Relaxed point defects in La2N2S (C2/c)

Each is one defect in a periodic cell, named by the atoms that it adds and removes. Nearby atoms may have rearranged, and its site needn't be the most stable one. Unless it was free, the lattice is the bulk crystal's, which may come from another functional.

Ba in place of one La atom (BaLa23N24S12, charge -1), loosely relaxed in r2SCAN:
60
Lattice="5.6166 -6.3063 6.5589 5.6166 6.3063 6.5589 -8.2749 -6.3063 6.5527" pbc="T T T"
S -0.43 -1.288 1.683
N 2.377 -2.638 3.461
N 2.425 1.567 3.595
La 1.168 -0.871 4.243
S -0.982 -3.05 4.916
La -3.145 -5.084 5.609
La 3.827 -3.009 5.591
La 3.858 1.202 5.633
N 2.592 -4.761 6.359
N 2.589 -0.543 6.39
N -5.18 -3.612 6.692
N 1.69 -5.736 6.755
N 1.689 -1.532 6.754
N 1.661 2.695 6.782
Ba -6.621 -5.46 7.524
La 0.454 -3.286 7.51
La 0.458 0.914 7.518
S -1.668 -5.349 8.194
S 5.224 -3.176 8.217
S -1.661 -1.151 8.197
S 5.3 0.944 8.229
La -3.786 -7.483 8.882
La 3.133 -5.404 8.874
La -3.814 -3.313 8.859
La 3.136 -1.195 8.886
La 3.135 2.989 8.887
N 1.909 -7.846 9.631
N 1.906 -3.643 9.619
N 1.902 0.563 9.637
N -4.967 -5.73 9.757
N 1.032 -6.851 10.031
N 1.019 -2.658 10.026
N 7.991 -0.543 10.036
N 1.011 1.538 10.049
La -0.184 -9.285 10.802
La -0.189 -5.087 10.792
La 6.759 -3.001 10.809
La -0.192 -0.888 10.807
La 6.747 1.204 10.801
S -2.316 -7.248 11.472
S 4.651 -5.133 11.451
S -2.322 -3.033 11.476
S 4.639 -0.929 11.467
La 2.529 -7.19 12.14
La 2.489 -2.977 12.16
La 9.429 -0.903 12.161
N 1.311 -8.916 12.882
N 1.293 -4.794 12.886
N 8.181 -2.644 12.936
N 1.375 -0.66 12.855
N 0.349 -5.726 13.298
N 0.484 -1.641 13.264
La -0.857 -7.504 14.052
La -0.849 -3.312 14.059
La 6.079 -1.206 14.067
S 3.944 -3.244 14.744
La 1.825 -5.402 15.407
N 0.586 -7.844 16.174
N 0.595 -3.634 16.173
S 3.229 -5.135 17.934

Ba in place of one La atom (BaLa23N24S12, charge +1), loosely relaxed in r2SCAN:
60
Lattice="5.6166 -6.3063 6.5589 5.6166 6.3063 6.5589 -8.2749 -6.3063 6.5527" pbc="T T T"
S -0.431 -1.298 1.689
N 2.368 -2.664 3.467
N 2.425 1.536 3.598
La 1.14 -0.904 4.266
S -0.998 -3.072 4.925
La -3.056 -5.17 5.558
La 3.836 -3.027 5.598
La 3.863 1.183 5.639
N 2.582 -4.776 6.37
N 2.575 -0.558 6.396
N -5.198 -3.572 6.705
N 1.688 -5.75 6.757
N 1.681 -1.542 6.757
N 1.658 2.68 6.785
Ba -6.639 -5.461 7.535
La 0.447 -3.296 7.524
La 0.447 0.901 7.524
S -1.677 -5.368 8.187
S 5.226 -3.191 8.22
S -1.666 -1.167 8.192
S 5.294 0.927 8.231
La -3.756 -7.484 8.895
La 3.146 -5.41 8.864
La -3.781 -3.307 8.862
La 3.137 -1.212 8.873
La 3.136 2.976 8.878
N 1.91 -7.864 9.64
N 1.901 -3.66 9.634
N 1.904 0.539 9.646
N -4.983 -5.75 9.764
N 1.044 -6.869 10.037
N 1.028 -2.671 10.039
N 7.986 -0.569 10.041
N 1.036 1.522 10.063
La -0.192 -9.303 10.783
La -0.208 -5.116 10.772
La 6.745 -3.035 10.833
La -0.214 -0.906 10.798
La 6.733 1.179 10.824
S -2.312 -7.257 11.489
S 4.635 -5.155 11.454
S -2.322 -3.041 11.479
S 4.626 -0.955 11.47
La 2.58 -7.232 12.103
La 2.544 -3.035 12.116
La 9.438 -0.925 12.172
N 1.286 -8.929 12.899
N 1.255 -4.804 12.902
N 8.17 -2.661 12.947
N 1.33 -0.663 12.891
N 0.378 -5.754 13.287
N 0.482 -1.641 13.276
La -0.926 -7.485 14.105
La -0.905 -3.288 14.096
La 6.068 -1.214 14.083
S 3.935 -3.26 14.745
La 1.851 -5.405 15.414
N 0.565 -7.863 16.187
N 0.564 -3.657 16.186
S 3.237 -5.147 17.935

Ba in place of one La atom (BaLa23N24S12, atomic moments summing to 0.7 μB), loosely relaxed in r2SCAN:
60
Lattice="5.6166 -6.3063 6.5589 5.6166 6.3063 6.5589 -8.2749 -6.3063 6.5527" pbc="T T T"
S -0.424 -1.281 1.683
N 2.368 -2.644 3.466
N 2.424 1.562 3.599
La 1.173 -0.867 4.245
S -1 -3.054 4.917
La -3.066 -5.16 5.557
La 3.833 -3.008 5.591
La 3.862 1.203 5.637
N 2.596 -4.758 6.362
N 2.587 -0.541 6.391
N -5.199 -3.561 6.698
N 1.693 -5.733 6.753
N 1.687 -1.531 6.751
N 1.658 2.694 6.783
Ba -6.63 -5.452 7.523
La 0.457 -3.289 7.505
La 0.46 0.907 7.513
S -1.668 -5.353 8.184
S 5.232 -3.175 8.218
S -1.661 -1.152 8.192
S 5.301 0.951 8.232
La -3.778 -7.481 8.9
La 3.139 -5.405 8.863
La -3.811 -3.309 8.873
La 3.134 -1.202 8.87
La 3.137 2.991 8.876
N 1.916 -7.848 9.631
N 1.912 -3.644 9.622
N 1.909 0.557 9.637
N -4.972 -5.734 9.76
N 1.044 -6.85 10.03
N 1.03 -2.657 10.031
N 7.983 -0.545 10.041
N 1.032 1.54 10.059
La -0.18 -9.279 10.784
La -0.194 -5.089 10.773
La 6.764 -3.003 10.816
La -0.199 -0.886 10.791
La 6.757 1.214 10.806
S 4.642 -5.135 11.448
S -2.309 -7.248 11.482
S -2.323 -3.027 11.475
S 4.627 -0.94 11.464
La 2.565 -7.207 12.11
La 2.529 -3.013 12.129
La 9.427 -0.904 12.164
N 1.288 -8.909 12.895
N 1.267 -4.792 12.896
N 8.179 -2.645 12.939
N 1.332 -0.647 12.882
N 0.376 -5.739 13.286
N 0.479 -1.629 13.271
La -0.912 -7.466 14.098
La -0.89 -3.279 14.09
La 6.087 -1.206 14.063
S 3.944 -3.249 14.74
La 1.827 -5.402 15.419
N 0.572 -7.848 16.177
N 0.58 -3.641 16.176
S 3.232 -5.133 17.929

One interstitial H atom (HLa24N24S12, charge +1), loosely relaxed in r2SCAN:
61
Lattice="5.6166 -6.3063 6.5589 5.6166 6.3063 6.5589 -8.2749 -6.3063 6.5527" pbc="T T T"
S -0.305 -1.193 1.6
N 2.361 1.546 3.448
N 2.389 -2.66 3.458
La 1.145 -0.9 4.21
S -0.979 -3.043 4.908
La -3.107 -5.095 5.585
La 3.833 -3.02 5.588
La 3.83 1.23 5.551
N 2.596 -4.787 6.349
N 2.606 -0.534 6.308
N 1.678 -5.746 6.743
N -5.245 -3.647 6.735
N 1.764 -1.547 6.731
N 1.694 2.679 6.73
La -6.482 -5.4 7.493
La 0.514 -3.296 7.49
La 0.451 0.924 7.473
S -1.645 -5.352 8.181
S 5.256 -3.265 8.19
S -1.627 -1.165 8.175
S 5.311 0.991 8.152
La 3.175 -5.623 8.816
La -3.77 -3.309 8.844
La 3.247 -1.01 8.781
La 3.165 3.006 8.843
La -3.783 -7.502 8.871
H 3.047 -3.296 9.498
N 1.952 -7.809 9.578
N -5.017 -5.736 9.601
N 2.069 -3.654 9.628
N 1.941 0.622 9.592
N 1.085 -6.813 9.987
N 1.156 -2.64 9.972
N 7.989 -0.571 10.014
N 1.043 1.571 10.02
La -0.234 -9.339 10.797
La -0.269 -5.186 10.827
La 6.73 -3.009 10.77
La -0.155 -0.906 10.753
La 6.759 1.201 10.775
S 4.615 -5.172 11.433
S -2.29 -3.048 11.425
S 4.609 -0.94 11.431
S -2.315 -7.265 11.463
La 2.502 -7.212 12.149
La 9.464 -0.925 12.098
La 2.471 -2.983 12.194
N 1.26 -8.974 12.885
N 1.251 -4.777 12.89
N 8.212 -2.663 12.878
N 1.278 -0.554 12.881
N 0.375 -5.769 13.295
N 0.406 -1.552 13.275
La -0.837 -3.301 14.049
La 6.055 -1.199 14.035
La -0.848 -7.536 14.06
S 3.958 -3.265 14.755
La 1.835 -5.423 15.423
N 0.611 -7.854 16.165
N 0.608 -3.653 16.173
S 3.321 -5.178 18.016

One interstitial H atom (HLa24N24S12, charge -1), loosely relaxed in r2SCAN:
61
Lattice="5.6166 -6.3063 6.5589 5.6166 6.3063 6.5589 -8.2749 -6.3063 6.5527" pbc="T T T"
S -0.336 -1.166 1.649
N 2.338 -2.699 3.49
N 2.254 1.441 3.518
La 1.124 -0.905 4.238
S -0.987 -3.066 4.926
La -3.126 -5.121 5.57
La 3.818 -3.023 5.597
La 3.804 1.189 5.57
N -4.264 -2.853 6.14
N 2.58 -4.784 6.363
N 2.597 -0.581 6.353
N -5.232 -3.66 6.73
N 1.665 -5.741 6.771
N 1.719 -1.576 6.754
N 1.674 2.645 6.786
La -6.469 -5.405 7.52
La 0.481 -3.326 7.526
La 0.472 0.872 7.512
S -1.681 -5.351 8.189
S 5.291 -3.269 8.193
S -1.563 -1.178 8.219
S 5.258 0.936 8.212
La -3.75 -3.173 8.79
La -3.812 -7.516 8.875
La 3.142 -5.441 8.897
La 3.156 -1.223 8.876
La 3.136 2.989 8.877
N 1.915 -7.858 9.61
N -5.073 -5.786 9.649
N 1.93 -3.662 9.64
N 1.911 0.526 9.623
N 1.03 -6.878 10.035
N 1.041 -2.679 10.045
N 0.998 1.494 10.017
N 7.946 -0.603 10.071
La -0.225 -9.347 10.775
La -0.22 -5.1 10.779
La 6.727 -3.034 10.819
La -0.195 -0.914 10.795
La 6.738 1.184 10.799
S -2.343 -3.045 11.445
S -2.334 -7.276 11.481
S 4.57 -5.203 11.498
S 4.601 -0.961 11.481
La 2.462 -7.246 12.197
La 2.475 -3.031 12.156
La 9.403 -0.92 12.179
N 1.214 -4.779 12.907
N 1.241 -0.566 12.92
N 8.175 -2.668 12.967
N 0.153 -5.606 13.253
N 0.356 -1.555 13.315
La -0.875 -7.477 14.106
La -0.89 -3.306 14.068
La 6.075 -1.215 14.076
H 1.451 -7.394 14.298
S 3.933 -3.266 14.728
La 1.827 -5.397 15.4
N 0.582 -3.668 16.191
N 0.431 -8.052 16.423
S 3.276 -5.185 18.024

One interstitial H atom (HLa16N16S8, net moment 1 μB), relaxed in r2SCAN with the lattice free:
41
Lattice="13.9837 -0.0209 -0.0738 12.6135 -4.2121 6.5131 -25.214 0.0095 -13.0447" pbc="T T T"
La -20.64 -1.037 -10.84
N -14.941 -1.541 -10.003
N -15.828 -0.571 -9.599
La -10.139 -0.936 -8.832
S -5.244 -0.979 -8.246
S -12.261 -3.078 -8.142
La -7.292 -3.137 -7.564
La -14.386 -0.909 -7.469
N -1.654 -2.68 -6.789
N -8.769 -0.525 -6.695
N -2.531 -3.663 -6.397
N -9.823 -1.276 -6.311
La 3.146 -3.225 -5.578
La -3.783 -1.199 -5.627
H -8.464 -3.138 -5.492
S -5.823 -3.264 -4.926
S 1.01 -1.148 -4.928
La -8.089 -1.178 -4.288
La -1.106 -3.304 -4.246
N -2.35 -1.545 -3.485
N 4.502 -3.816 -3.373
N 3.694 -2.752 -3.094
N -3.23 -0.564 -3.089
La -4.452 -3.015 -2.329
La 2.472 -0.944 -2.342
S 7.383 -0.999 -1.734
S 0.339 -3.05 -1.638
La 5.228 -3.08 -1.03
La -1.788 -0.906 -0.945
N 4.107 -0.803 -0.435
N 10.96 -2.686 -0.256
N 10.074 -3.657 0.139
N 3.124 -1.536 0.139
La 15.757 -3.254 0.916
La 8.832 -1.216 0.899
S 6.662 -3.258 1.582
S 13.646 -1.139 1.589
La 11.505 -3.314 2.281
N 17.223 -3.684 3.005
N 16.316 -2.777 3.465
La 8.14 -3.019 4.189

One La vacancy (La23N24S12, net moment 1 μB), relaxed in r2SCAN:
59
Lattice="-8.2749 6.3063 6.5527 13.8915 -12.6127 0.0062 -8.2749 18.919 6.5527" pbc="T T T"
S 6.606 -3.246 1.632
S -0.407 3.159 1.649
La 4.467 -1.123 2.285
La -2.464 5.113 2.299
N -3.728 6.862 3.09
N 3.296 0.601 3.238
N 2.405 -2.61 3.418
N 9.299 -8.969 3.482
N 9.311 -4.794 3.533
N 2.454 1.572 3.64
La 1.195 -0.765 4.095
La 8.012 -3.058 4.293
La 1.124 3.273 4.254
La 8.029 -7.19 4.366
S 5.875 -5.151 4.856
S 5.958 -0.944 4.916
S -0.968 1.131 4.898
S -0.956 5.357 4.903
La -3.03 7.38 5.542
La 3.869 -3.023 5.568
La 3.885 1.191 5.65
La -3.065 3.252 5.561
La 3.877 5.391 5.606
La -3.077 11.668 5.571
N -4.192 5.557 6.284
N -4.311 14.03 6.315
N 2.556 -0.537 6.387
N 2.551 3.672 6.4
N 2.573 7.871 6.359
N -4.403 9.911 6.355
N 1.683 -1.506 6.746
N -5.023 4.571 6.665
N -5.307 9.031 6.701
N -5.208 13.109 6.716
N 1.68 2.707 6.795
N 1.721 6.891 6.758
La 0.444 0.909 7.537
La 0.466 5.114 7.537
La 0.419 9.372 7.53
La -6.512 15.681 7.528
La -6.581 11.455 7.553
S -1.673 7.264 8.185
S -1.676 11.457 8.218
S -8.586 13.585 8.242
S -8.633 17.714 8.178
La -3.928 9.205 8.839
La -10.655 19.891 8.821
La -3.767 13.521 8.862
La -10.696 15.661 8.86
N -5.086 11.049 9.626
N -5.052 15.284 9.613
N -11.976 17.391 9.635
N -12 21.594 9.613
N 1.063 5.753 10.03
N -5.887 12.066 10.033
La -0.211 7.489 10.794
La -7.148 13.812 10.814
S -2.327 9.562 11.469
S -9.279 15.854 11.468
